Relaxed surfaces of BAl10Zn6 (R-3m)

Miller indices refer to the conventional cell with roughly a = 2.9 Å, c = 214.5 Å. A slab's termination, or an adsorbate's site, needn't be the most stable one. Unless it was free, the lattice is the bulk crystal's, which may come from another functional.

A (0001) slab (20 Al, 2 B and 12 Zn atoms), relaxed in r2SCAN with the first 30 atoms held:
34
Lattice="2.8514 0 0 -1.4257 2.4693 0 0 0 83.8412" pbc="T T F"
Zn 1.426 0.823 11.189
Zn 0 0 13.296
Zn 0 1.646 15.402
Zn 1.426 0.823 17.508
Zn 0 0 19.618
Zn 0 1.646 21.727
Zn 1.426 0.823 23.835
Zn 0 0 25.941
Al 0 1.646 28.129
Al 1.426 0.823 30.405
Al 0 0 32.697
Al 0 1.646 34.987
Al 1.426 0.823 37.27
Al 0 0 39.552
Al 0 1.646 41.835
Al 1.426 0.823 44.126
Al 0 0 46.415
Al 0 1.646 48.68
B 1.426 0.823 50.31
B 0 0 50.396
Al 0 1.646 52.026
Al 1.426 0.823 54.292
Al 0 0 56.58
Al 0 1.646 58.871
Al 1.426 0.823 61.154
Al 0 0 63.436
Al 0 1.646 65.719
Al 1.426 0.823 68.009
Al 0 0 70.301
Al 0 1.646 72.577
Zn 0 0 6.85
Zn 0 1.646 9.043
Zn 1.426 0.823 74.77
Zn 0 0 76.948

A (0001) slab with H added as an adsorbate (80 Al, 8 B, 1 H and 48 Zn atoms), relaxed in r2SCAN with the first 128 atoms held:
137
Lattice="5.7027 0 0 -2.8514 4.9387 0 0 0 83.8412" pbc="T T F"
Zn 0 0 5.643
Zn 2.851 0 5.643
Zn -1.426 2.469 5.643
Zn 1.426 2.469 5.643
Zn 1.426 0.823 7.822
Zn 4.277 0.823 7.822
Zn 0 3.292 7.822
Zn 2.851 3.292 7.822
Al 0 1.646 10.014
Al 2.851 1.646 10.014
Al -1.426 4.116 10.014
Al 1.426 4.116 10.014
Al 0 0 12.29
Al 2.851 0 12.29
Al -1.426 2.469 12.29
Al 1.426 2.469 12.29
Al 1.426 0.823 14.582
Al 4.277 0.823 14.582
Al 0 3.292 14.582
Al 2.851 3.292 14.582
Al 0 1.646 16.872
Al 2.851 1.646 16.872
Al -1.426 4.116 16.872
Al 1.426 4.116 16.872
Al 0 0 19.155
Al 2.851 0 19.155
Al -1.426 2.469 19.155
Al 1.426 2.469 19.155
Al 1.426 0.823 21.437
Al 4.277 0.823 21.437
Al 0 3.292 21.437
Al 2.851 3.292 21.437
Al 0 1.646 23.721
Al 2.851 1.646 23.721
Al -1.426 4.116 23.721
Al 1.426 4.116 23.721
Al 0 0 26.011
Al 2.851 0 26.011
Al -1.426 2.469 26.011
Al 1.426 2.469 26.011
Al 1.426 0.823 28.3
Al 4.277 0.823 28.3
Al 0 3.292 28.3
Al 2.851 3.292 28.3
Al 0 1.646 30.565
Al 2.851 1.646 30.565
Al -1.426 4.116 30.565
Al 1.426 4.116 30.565
B 0 0 32.195
B 2.851 0 32.195
B -1.426 2.469 32.195
B 1.426 2.469 32.195
B 1.426 0.823 32.281
B 4.277 0.823 32.281
B 0 3.292 32.281
B 2.851 3.292 32.281
Al 0 1.646 33.911
Al 2.851 1.646 33.911
Al -1.426 4.116 33.911
Al 1.426 4.116 33.911
Al 0 0 36.177
Al 2.851 0 36.177
Al -1.426 2.469 36.177
Al 1.426 2.469 36.177
Al 1.426 0.823 38.465
Al 4.277 0.823 38.465
Al 0 3.292 38.465
Al 2.851 3.292 38.465
Al 0 1.646 40.756
Al 2.851 1.646 40.756
Al -1.426 4.116 40.756
Al 1.426 4.116 40.756
Al 0 0 43.039
Al 2.851 0 43.039
Al -1.426 2.469 43.039
Al 1.426 2.469 43.039
Al 1.426 0.823 45.321
Al 4.277 0.823 45.321
Al 0 3.292 45.321
Al 2.851 3.292 45.321
Al 0 1.646 47.604
Al 2.851 1.646 47.604
Al -1.426 4.116 47.604
Al 1.426 4.116 47.604
Al 0 0 49.894
Al 2.851 0 49.894
Al -1.426 2.469 49.894
Al 1.426 2.469 49.894
Al 1.426 0.823 52.187
Al 4.277 0.823 52.187
Al 0 3.292 52.187
Al 2.851 3.292 52.187
Al 0 1.646 54.462
Al 2.851 1.646 54.462
Al -1.426 4.116 54.462
Al 1.426 4.116 54.462
Zn 0 0 56.65
Zn 2.851 0 56.65
Zn -1.426 2.469 56.65
Zn 1.426 2.469 56.65
Zn 1.426 0.823 58.756
Zn 4.277 0.823 58.756
Zn 0 3.292 58.756
Zn 2.851 3.292 58.756
Zn 0 1.646 60.864
Zn 2.851 1.646 60.864
Zn -1.426 4.116 60.864
Zn 1.426 4.116 60.864
Zn 0 0 62.974
Zn 2.851 0 62.974
Zn -1.426 2.469 62.974
Zn 1.426 2.469 62.974
Zn 1.426 0.823 65.083
Zn 4.277 0.823 65.083
Zn 0 3.292 65.083
Zn 2.851 3.292 65.083
Zn 0 1.646 67.19
Zn 2.851 1.646 67.19
Zn -1.426 4.116 67.19
Zn 1.426 4.116 67.19
Zn 0 0 69.296
Zn 2.851 0 69.296
Zn -1.426 2.469 69.296
Zn 1.426 2.469 69.296
Zn 1.426 0.823 71.402
Zn 4.277 0.823 71.402
Zn 0 3.292 71.402
Zn 2.851 3.292 71.402
Zn 0 1.646 73.503
Zn 2.851 1.651 73.563
Zn -1.43 4.113 73.563
Zn 1.43 4.113 73.563
Zn 2.851 0 75.698
Zn 1.523 2.526 75.782
Zn 4.18 2.526 75.782
Zn 2.851 4.826 75.782
H 0 1.646 76.445

A (0001) slab with H added as an adsorbate (80 Al, 8 B, 1 H and 48 Zn atoms), relaxed in r2SCAN with the first 128 atoms held:
137
Lattice="5.7027 0 0 -2.8514 4.9387 0 0 0 83.8412" pbc="T T F"
Zn 0 0 5.643
Zn 2.851 0 5.643
Zn -1.426 2.469 5.643
Zn 1.426 2.469 5.643
Zn 1.426 0.823 7.822
Zn 4.277 0.823 7.822
Zn 0 3.292 7.822
Zn 2.851 3.292 7.822
Al 0 1.646 10.014
Al 2.851 1.646 10.014
Al -1.426 4.116 10.014
Al 1.426 4.116 10.014
Al 0 0 12.29
Al 2.851 0 12.29
Al -1.426 2.469 12.29
Al 1.426 2.469 12.29
Al 1.426 0.823 14.582
Al 4.277 0.823 14.582
Al 0 3.292 14.582
Al 2.851 3.292 14.582
Al 0 1.646 16.872
Al 2.851 1.646 16.872
Al -1.426 4.116 16.872
Al 1.426 4.116 16.872
Al 0 0 19.155
Al 2.851 0 19.155
Al -1.426 2.469 19.155
Al 1.426 2.469 19.155
Al 1.426 0.823 21.437
Al 4.277 0.823 21.437
Al 0 3.292 21.437
Al 2.851 3.292 21.437
Al 0 1.646 23.721
Al 2.851 1.646 23.721
Al -1.426 4.116 23.721
Al 1.426 4.116 23.721
Al 0 0 26.011
Al 2.851 0 26.011
Al -1.426 2.469 26.011
Al 1.426 2.469 26.011
Al 1.426 0.823 28.3
Al 4.277 0.823 28.3
Al 0 3.292 28.3
Al 2.851 3.292 28.3
Al 0 1.646 30.565
Al 2.851 1.646 30.565
Al -1.426 4.116 30.565
Al 1.426 4.116 30.565
B 0 0 32.195
B 2.851 0 32.195
B -1.426 2.469 32.195
B 1.426 2.469 32.195
B 1.426 0.823 32.281
B 4.277 0.823 32.281
B 0 3.292 32.281
B 2.851 3.292 32.281
Al 0 1.646 33.911
Al 2.851 1.646 33.911
Al -1.426 4.116 33.911
Al 1.426 4.116 33.911
Al 0 0 36.177
Al 2.851 0 36.177
Al -1.426 2.469 36.177
Al 1.426 2.469 36.177
Al 1.426 0.823 38.465
Al 4.277 0.823 38.465
Al 0 3.292 38.465
Al 2.851 3.292 38.465
Al 0 1.646 40.756
Al 2.851 1.646 40.756
Al -1.426 4.116 40.756
Al 1.426 4.116 40.756
Al 0 0 43.039
Al 2.851 0 43.039
Al -1.426 2.469 43.039
Al 1.426 2.469 43.039
Al 1.426 0.823 45.321
Al 4.277 0.823 45.321
Al 0 3.292 45.321
Al 2.851 3.292 45.321
Al 0 1.646 47.604
Al 2.851 1.646 47.604
Al -1.426 4.116 47.604
Al 1.426 4.116 47.604
Al 0 0 49.894
Al 2.851 0 49.894
Al -1.426 2.469 49.894
Al 1.426 2.469 49.894
Al 1.426 0.823 52.187
Al 4.277 0.823 52.187
Al 0 3.292 52.187
Al 2.851 3.292 52.187
Al 0 1.646 54.462
Al 2.851 1.646 54.462
Al -1.426 4.116 54.462
Al 1.426 4.116 54.462
Zn 0 0 56.65
Zn 2.851 0 56.65
Zn -1.426 2.469 56.65
Zn 1.426 2.469 56.65
Zn 1.426 0.823 58.756
Zn 4.277 0.823 58.756
Zn 0 3.292 58.756
Zn 2.851 3.292 58.756
Zn 0 1.646 60.864
Zn 2.851 1.646 60.864
Zn -1.426 4.116 60.864
Zn 1.426 4.116 60.864
Zn 0 0 62.974
Zn 2.851 0 62.974
Zn -1.426 2.469 62.974
Zn 1.426 2.469 62.974
Zn 1.426 0.823 65.083
Zn 4.277 0.823 65.083
Zn 0 3.292 65.083
Zn 2.851 3.292 65.083
Zn 0 1.646 67.19
Zn 2.851 1.646 67.19
Zn -1.426 4.116 67.19
Zn 1.426 4.116 67.19
Zn 0 0 69.296
Zn 2.851 0 69.296
Zn -1.426 2.469 69.296
Zn 1.426 2.469 69.296
Zn 1.426 0.823 71.402
Zn 4.277 0.823 71.402
Zn 0 3.292 71.402
Zn 2.851 3.292 71.402
Zn 1.42 4.119 73.522
Zn 0.03 1.629 73.563
Zn 2.829 1.632 73.564
Zn -1.425 4.142 73.564
Zn -1.422 2.467 75.675
Zn 1.432 2.519 75.782
Zn 0.048 4.911 75.782
Zn 2.811 4.908 75.782
H 1.427 0.822 76.564

A (0001) slab with H added as an adsorbate (80 Al, 8 B, 1 H and 48 Zn atoms), relaxed in r2SCAN with the first 128 atoms held:
137
Lattice="5.7027 0 0 -2.8514 4.9387 0 0 0 83.8412" pbc="T T F"
Zn 0 0 5.6
Zn 2.851 0 5.6
Zn -1.426 2.469 5.6
Zn 1.426 2.469 5.6
Zn 0 1.646 7.793
Zn 2.851 1.646 7.793
Zn -1.426 4.116 7.793
Zn 1.426 4.116 7.793
Zn 1.426 0.823 9.939
Zn 4.277 0.823 9.939
Zn 0 3.292 9.939
Zn 2.851 3.292 9.939
Zn 0 0 12.046
Zn 2.851 0 12.046
Zn -1.426 2.469 12.046
Zn 1.426 2.469 12.046
Zn 0 1.646 14.152
Zn 2.851 1.646 14.152
Zn -1.426 4.116 14.152
Zn 1.426 4.116 14.152
Zn 1.426 0.823 16.258
Zn 4.277 0.823 16.258
Zn 0 3.292 16.258
Zn 2.851 3.292 16.258
Zn 0 0 18.368
Zn 2.851 0 18.368
Zn -1.426 2.469 18.368
Zn 1.426 2.469 18.368
Zn 0 1.646 20.477
Zn 2.851 1.646 20.477
Zn -1.426 4.116 20.477
Zn 1.426 4.116 20.477
Zn 1.426 0.823 22.585
Zn 4.277 0.823 22.585
Zn 0 3.292 22.585
Zn 2.851 3.292 22.585
Zn 0 0 24.691
Zn 2.851 0 24.691
Zn -1.426 2.469 24.691
Zn 1.426 2.469 24.691
Al 0 1.646 26.879
Al 2.851 1.646 26.879
Al -1.426 4.116 26.879
Al 1.426 4.116 26.879
Al 1.426 0.823 29.155
Al 4.277 0.823 29.155
Al 0 3.292 29.155
Al 2.851 3.292 29.155
Al 0 0 31.447
Al 2.851 0 31.447
Al -1.426 2.469 31.447
Al 1.426 2.469 31.447
Al 0 1.646 33.737
Al 2.851 1.646 33.737
Al -1.426 4.116 33.737
Al 1.426 4.116 33.737
Al 1.426 0.823 36.02
Al 4.277 0.823 36.02
Al 0 3.292 36.02
Al 2.851 3.292 36.02
Al 0 0 38.302
Al 2.851 0 38.302
Al -1.426 2.469 38.302
Al 1.426 2.469 38.302
Al 0 1.646 40.585
Al 2.851 1.646 40.585
Al -1.426 4.116 40.585
Al 1.426 4.116 40.585
Al 1.426 0.823 42.876
Al 4.277 0.823 42.876
Al 0 3.292 42.876
Al 2.851 3.292 42.876
Al 0 0 45.165
Al 2.851 0 45.165
Al -1.426 2.469 45.165
Al 1.426 2.469 45.165
Al 0 1.646 47.43
Al 2.851 1.646 47.43
Al -1.426 4.116 47.43
Al 1.426 4.116 47.43
B 0 0 49.146
B 2.851 0 49.146
B 1.426 0.823 49.06
B 4.277 0.823 49.06
B -1.426 2.469 49.146
B 1.426 2.469 49.146
B 0 3.292 49.06
B 2.851 3.292 49.06
Al 0 1.646 50.776
Al 2.851 1.646 50.776
Al -1.426 4.116 50.776
Al 1.426 4.116 50.776
Al 1.426 0.823 53.042
Al 4.277 0.823 53.042
Al 0 3.292 53.042
Al 2.851 3.292 53.042
Al 0 0 55.33
Al 2.851 0 55.33
Al -1.426 2.469 55.33
Al 1.426 2.469 55.33
Al 0 1.646 57.621
Al 2.851 1.646 57.621
Al -1.426 4.116 57.621
Al 1.426 4.116 57.621
Al 1.426 0.823 59.904
Al 4.277 0.823 59.904
Al 0 3.292 59.904
Al 2.851 3.292 59.904
Al 0 0 62.186
Al 2.851 0 62.186
Al -1.426 2.469 62.186
Al 1.426 2.469 62.186
Al 0 1.646 64.469
Al 2.851 1.646 64.469
Al -1.426 4.116 64.469
Al 1.426 4.116 64.469
Al 1.426 0.823 66.759
Al 4.277 0.823 66.759
Al 0 3.292 66.759
Al 2.851 3.292 66.759
Al 0 0 69.051
Al 2.851 0 69.051
Al -1.426 2.469 69.051
Al 1.426 2.469 69.051
Al 0 1.646 71.327
Al 2.851 1.646 71.327
Al -1.426 4.116 71.327
Al 1.426 4.116 71.327
Zn 1.406 0.834 73.54
Zn 4.296 0.834 73.54
Zn 0 3.27 73.54
Zn 2.851 3.292 73.489
Zn 2.851 0 75.624
Zn 1.47 2.495 75.74
Zn 4.233 2.495 75.74
Zn 2.851 4.888 75.74
H 0 1.646 76.552

A (0001) slab with H added as an adsorbate (80 Al, 8 B, 1 H and 48 Zn atoms), relaxed in r2SCAN with the first 128 atoms held:
137
Lattice="5.7027 0 0 -2.8514 4.9387 0 0 0 83.8412" pbc="T T F"
Zn 0 0 5.643
Zn 2.851 0 5.643
Zn -1.426 2.469 5.643
Zn 1.426 2.469 5.643
Zn 1.426 0.823 7.822
Zn 4.277 0.823 7.822
Zn 0 3.292 7.822
Zn 2.851 3.292 7.822
Al 0 1.646 10.014
Al 2.851 1.646 10.014
Al -1.426 4.116 10.014
Al 1.426 4.116 10.014
Al 0 0 12.29
Al 2.851 0 12.29
Al -1.426 2.469 12.29
Al 1.426 2.469 12.29
Al 1.426 0.823 14.582
Al 4.277 0.823 14.582
Al 0 3.292 14.582
Al 2.851 3.292 14.582
Al 0 1.646 16.872
Al 2.851 1.646 16.872
Al -1.426 4.116 16.872
Al 1.426 4.116 16.872
Al 0 0 19.155
Al 2.851 0 19.155
Al -1.426 2.469 19.155
Al 1.426 2.469 19.155
Al 1.426 0.823 21.437
Al 4.277 0.823 21.437
Al 0 3.292 21.437
Al 2.851 3.292 21.437
Al 0 1.646 23.721
Al 2.851 1.646 23.721
Al -1.426 4.116 23.721
Al 1.426 4.116 23.721
Al 0 0 26.011
Al 2.851 0 26.011
Al -1.426 2.469 26.011
Al 1.426 2.469 26.011
Al 1.426 0.823 28.3
Al 4.277 0.823 28.3
Al 0 3.292 28.3
Al 2.851 3.292 28.3
Al 0 1.646 30.565
Al 2.851 1.646 30.565
Al -1.426 4.116 30.565
Al 1.426 4.116 30.565
B 0 0 32.195
B 2.851 0 32.195
B -1.426 2.469 32.195
B 1.426 2.469 32.195
B 1.426 0.823 32.281
B 4.277 0.823 32.281
B 0 3.292 32.281
B 2.851 3.292 32.281
Al 0 1.646 33.911
Al 2.851 1.646 33.911
Al -1.426 4.116 33.911
Al 1.426 4.116 33.911
Al 0 0 36.177
Al 2.851 0 36.177
Al -1.426 2.469 36.177
Al 1.426 2.469 36.177
Al 1.426 0.823 38.465
Al 4.277 0.823 38.465
Al 0 3.292 38.465
Al 2.851 3.292 38.465
Al 0 1.646 40.756
Al 2.851 1.646 40.756
Al -1.426 4.116 40.756
Al 1.426 4.116 40.756
Al 0 0 43.039
Al 2.851 0 43.039
Al -1.426 2.469 43.039
Al 1.426 2.469 43.039
Al 1.426 0.823 45.321
Al 4.277 0.823 45.321
Al 0 3.292 45.321
Al 2.851 3.292 45.321
Al 0 1.646 47.604
Al 2.851 1.646 47.604
Al -1.426 4.116 47.604
Al 1.426 4.116 47.604
Al 0 0 49.894
Al 2.851 0 49.894
Al -1.426 2.469 49.894
Al 1.426 2.469 49.894
Al 1.426 0.823 52.187
Al 4.277 0.823 52.187
Al 0 3.292 52.187
Al 2.851 3.292 52.187
Al 0 1.646 54.462
Al 2.851 1.646 54.462
Al -1.426 4.116 54.462
Al 1.426 4.116 54.462
Zn 0 0 56.65
Zn 2.851 0 56.65
Zn -1.426 2.469 56.65
Zn 1.426 2.469 56.65
Zn 1.426 0.823 58.756
Zn 4.277 0.823 58.756
Zn 0 3.292 58.756
Zn 2.851 3.292 58.756
Zn 0 1.646 60.864
Zn 2.851 1.646 60.864
Zn -1.426 4.116 60.864
Zn 1.426 4.116 60.864
Zn 0 0 62.974
Zn 2.851 0 62.974
Zn -1.426 2.469 62.974
Zn 1.426 2.469 62.974
Zn 1.426 0.823 65.083
Zn 4.277 0.823 65.083
Zn 0 3.292 65.083
Zn 2.851 3.292 65.083
Zn 0 1.646 67.19
Zn 2.851 1.646 67.19
Zn -1.426 4.116 67.19
Zn 1.426 4.116 67.19
Zn 0 0 69.296
Zn 2.851 0 69.296
Zn -1.426 2.469 69.296
Zn 1.426 2.469 69.296
Zn 1.426 0.823 71.402
Zn 4.277 0.823 71.402
Zn 0 3.292 71.402
Zn 2.851 3.292 71.402
Zn 0 1.614 73.546
Zn 2.851 1.646 73.546
Zn -1.454 4.132 73.546
Zn 1.454 4.132 73.546
Zn 0 0 75.729
Zn -1.373 2.5 75.678
Zn 1.373 2.5 75.678
Zn 0 4.878 75.678
H 0 0 77.281

A (0001) slab with N added as an adsorbate (80 Al, 8 B, 1 N and 48 Zn atoms), relaxed in r2SCAN with the first 128 atoms held:
137
Lattice="5.7027 0 0 -2.8514 4.9387 0 0 0 83.8412" pbc="T T F"
Zn 0 0 5.6
Zn 2.851 0 5.6
Zn -1.426 2.469 5.6
Zn 1.426 2.469 5.6
Zn 0 1.646 7.793
Zn 2.851 1.646 7.793
Zn -1.426 4.116 7.793
Zn 1.426 4.116 7.793
Zn 1.426 0.823 9.939
Zn 4.277 0.823 9.939
Zn 0 3.292 9.939
Zn 2.851 3.292 9.939
Zn 0 0 12.046
Zn 2.851 0 12.046
Zn -1.426 2.469 12.046
Zn 1.426 2.469 12.046
Zn 0 1.646 14.152
Zn 2.851 1.646 14.152
Zn -1.426 4.116 14.152
Zn 1.426 4.116 14.152
Zn 1.426 0.823 16.258
Zn 4.277 0.823 16.258
Zn 0 3.292 16.258
Zn 2.851 3.292 16.258
Zn 0 0 18.368
Zn 2.851 0 18.368
Zn -1.426 2.469 18.368
Zn 1.426 2.469 18.368
Zn 0 1.646 20.477
Zn 2.851 1.646 20.477
Zn -1.426 4.116 20.477
Zn 1.426 4.116 20.477
Zn 1.426 0.823 22.585
Zn 4.277 0.823 22.585
Zn 0 3.292 22.585
Zn 2.851 3.292 22.585
Zn 0 0 24.691
Zn 2.851 0 24.691
Zn -1.426 2.469 24.691
Zn 1.426 2.469 24.691
Al 0 1.646 26.879
Al 2.851 1.646 26.879
Al -1.426 4.116 26.879
Al 1.426 4.116 26.879
Al 1.426 0.823 29.155
Al 4.277 0.823 29.155
Al 0 3.292 29.155
Al 2.851 3.292 29.155
Al 0 0 31.447
Al 2.851 0 31.447
Al -1.426 2.469 31.447
Al 1.426 2.469 31.447
Al 0 1.646 33.737
Al 2.851 1.646 33.737
Al -1.426 4.116 33.737
Al 1.426 4.116 33.737
Al 1.426 0.823 36.02
Al 4.277 0.823 36.02
Al 0 3.292 36.02
Al 2.851 3.292 36.02
Al 0 0 38.302
Al 2.851 0 38.302
Al -1.426 2.469 38.302
Al 1.426 2.469 38.302
Al 0 1.646 40.585
Al 2.851 1.646 40.585
Al -1.426 4.116 40.585
Al 1.426 4.116 40.585
Al 1.426 0.823 42.876
Al 4.277 0.823 42.876
Al 0 3.292 42.876
Al 2.851 3.292 42.876
Al 0 0 45.165
Al 2.851 0 45.165
Al -1.426 2.469 45.165
Al 1.426 2.469 45.165
Al 0 1.646 47.43
Al 2.851 1.646 47.43
Al -1.426 4.116 47.43
Al 1.426 4.116 47.43
B 0 0 49.146
B 2.851 0 49.146
B 1.426 0.823 49.06
B 4.277 0.823 49.06
B -1.426 2.469 49.146
B 1.426 2.469 49.146
B 0 3.292 49.06
B 2.851 3.292 49.06
Al 0 1.646 50.776
Al 2.851 1.646 50.776
Al -1.426 4.116 50.776
Al 1.426 4.116 50.776
Al 1.426 0.823 53.042
Al 4.277 0.823 53.042
Al 0 3.292 53.042
Al 2.851 3.292 53.042
Al 0 0 55.33
Al 2.851 0 55.33
Al -1.426 2.469 55.33
Al 1.426 2.469 55.33
Al 0 1.646 57.621
Al 2.851 1.646 57.621
Al -1.426 4.116 57.621
Al 1.426 4.116 57.621
Al 1.426 0.823 59.904
Al 4.277 0.823 59.904
Al 0 3.292 59.904
Al 2.851 3.292 59.904
Al 0 0 62.186
Al 2.851 0 62.186
Al -1.426 2.469 62.186
Al 1.426 2.469 62.186
Al 0 1.646 64.469
Al 2.851 1.646 64.469
Al -1.426 4.116 64.469
Al 1.426 4.116 64.469
Al 1.426 0.823 66.759
Al 4.277 0.823 66.759
Al 0 3.292 66.759
Al 2.851 3.292 66.759
Al 0 0 69.051
Al 2.851 0 69.051
Al -1.426 2.469 69.051
Al 1.426 2.469 69.051
Al 0 1.646 71.327
Al 2.851 1.646 71.327
Al -1.426 4.116 71.327
Al 1.426 4.116 71.327
Zn 1.437 0.83 73.48
Zn 4.266 0.83 73.48
Zn 2.851 3.279 73.48
Zn 0 3.292 73.615
Zn 0 0 75.521
N 0 3.292 75.634
Zn 2.851 0.231 75.864
Zn 1.625 2.354 75.864
Zn 4.077 2.354 75.864

A (0001) slab with N added as an adsorbate (80 Al, 8 B, 1 N and 48 Zn atoms), relaxed in r2SCAN with the first 128 atoms held:
137
Lattice="5.7027 0 0 -2.8514 4.9387 0 0 0 83.8412" pbc="T T F"
Zn 0 0 5.643
Zn 2.851 0 5.643
Zn -1.426 2.469 5.643
Zn 1.426 2.469 5.643
Zn 1.426 0.823 7.822
Zn 4.277 0.823 7.822
Zn 0 3.292 7.822
Zn 2.851 3.292 7.822
Al 0 1.646 10.014
Al 2.851 1.646 10.014
Al -1.426 4.116 10.014
Al 1.426 4.116 10.014
Al 0 0 12.29
Al 2.851 0 12.29
Al -1.426 2.469 12.29
Al 1.426 2.469 12.29
Al 1.426 0.823 14.582
Al 4.277 0.823 14.582
Al 0 3.292 14.582
Al 2.851 3.292 14.582
Al 0 1.646 16.872
Al 2.851 1.646 16.872
Al -1.426 4.116 16.872
Al 1.426 4.116 16.872
Al 0 0 19.155
Al 2.851 0 19.155
Al -1.426 2.469 19.155
Al 1.426 2.469 19.155
Al 1.426 0.823 21.437
Al 4.277 0.823 21.437
Al 0 3.292 21.437
Al 2.851 3.292 21.437
Al 0 1.646 23.721
Al 2.851 1.646 23.721
Al -1.426 4.116 23.721
Al 1.426 4.116 23.721
Al 0 0 26.011
Al 2.851 0 26.011
Al -1.426 2.469 26.011
Al 1.426 2.469 26.011
Al 1.426 0.823 28.3
Al 4.277 0.823 28.3
Al 0 3.292 28.3
Al 2.851 3.292 28.3
Al 0 1.646 30.565
Al 2.851 1.646 30.565
Al -1.426 4.116 30.565
Al 1.426 4.116 30.565
B 0 0 32.195
B 2.851 0 32.195
B -1.426 2.469 32.195
B 1.426 2.469 32.195
B 1.426 0.823 32.281
B 4.277 0.823 32.281
B 0 3.292 32.281
B 2.851 3.292 32.281
Al 0 1.646 33.911
Al 2.851 1.646 33.911
Al -1.426 4.116 33.911
Al 1.426 4.116 33.911
Al 0 0 36.177
Al 2.851 0 36.177
Al -1.426 2.469 36.177
Al 1.426 2.469 36.177
Al 1.426 0.823 38.465
Al 4.277 0.823 38.465
Al 0 3.292 38.465
Al 2.851 3.292 38.465
Al 0 1.646 40.756
Al 2.851 1.646 40.756
Al -1.426 4.116 40.756
Al 1.426 4.116 40.756
Al 0 0 43.039
Al 2.851 0 43.039
Al -1.426 2.469 43.039
Al 1.426 2.469 43.039
Al 1.426 0.823 45.321
Al 4.277 0.823 45.321
Al 0 3.292 45.321
Al 2.851 3.292 45.321
Al 0 1.646 47.604
Al 2.851 1.646 47.604
Al -1.426 4.116 47.604
Al 1.426 4.116 47.604
Al 0 0 49.894
Al 2.851 0 49.894
Al -1.426 2.469 49.894
Al 1.426 2.469 49.894
Al 1.426 0.823 52.187
Al 4.277 0.823 52.187
Al 0 3.292 52.187
Al 2.851 3.292 52.187
Al 0 1.646 54.462
Al 2.851 1.646 54.462
Al -1.426 4.116 54.462
Al 1.426 4.116 54.462
Zn 0 0 56.65
Zn 2.851 0 56.65
Zn -1.426 2.469 56.65
Zn 1.426 2.469 56.65
Zn 1.426 0.823 58.756
Zn 4.277 0.823 58.756
Zn 0 3.292 58.756
Zn 2.851 3.292 58.756
Zn 0 1.646 60.864
Zn 2.851 1.646 60.864
Zn -1.426 4.116 60.864
Zn 1.426 4.116 60.864
Zn 0 0 62.974
Zn 2.851 0 62.974
Zn -1.426 2.469 62.974
Zn 1.426 2.469 62.974
Zn 1.426 0.823 65.083
Zn 4.277 0.823 65.083
Zn 0 3.292 65.083
Zn 2.851 3.292 65.083
Zn 0 1.646 67.19
Zn 2.851 1.646 67.19
Zn -1.426 4.116 67.19
Zn 1.426 4.116 67.19
Zn 0 0 69.296
Zn 2.851 0 69.296
Zn -1.426 2.469 69.296
Zn 1.426 2.469 69.296
Zn 1.426 0.823 71.402
Zn 4.277 0.823 71.402
Zn 0 3.292 71.402
Zn 2.851 3.292 71.402
Zn 2.851 1.657 73.486
Zn -1.435 4.11 73.486
Zn 1.435 4.11 73.486
Zn 0 1.646 73.583
Zn 2.851 0 75.524
N 0 1.646 75.585
Zn 1.625 2.584 75.865
Zn 4.078 2.584 75.865
Zn 2.851 4.709 75.865
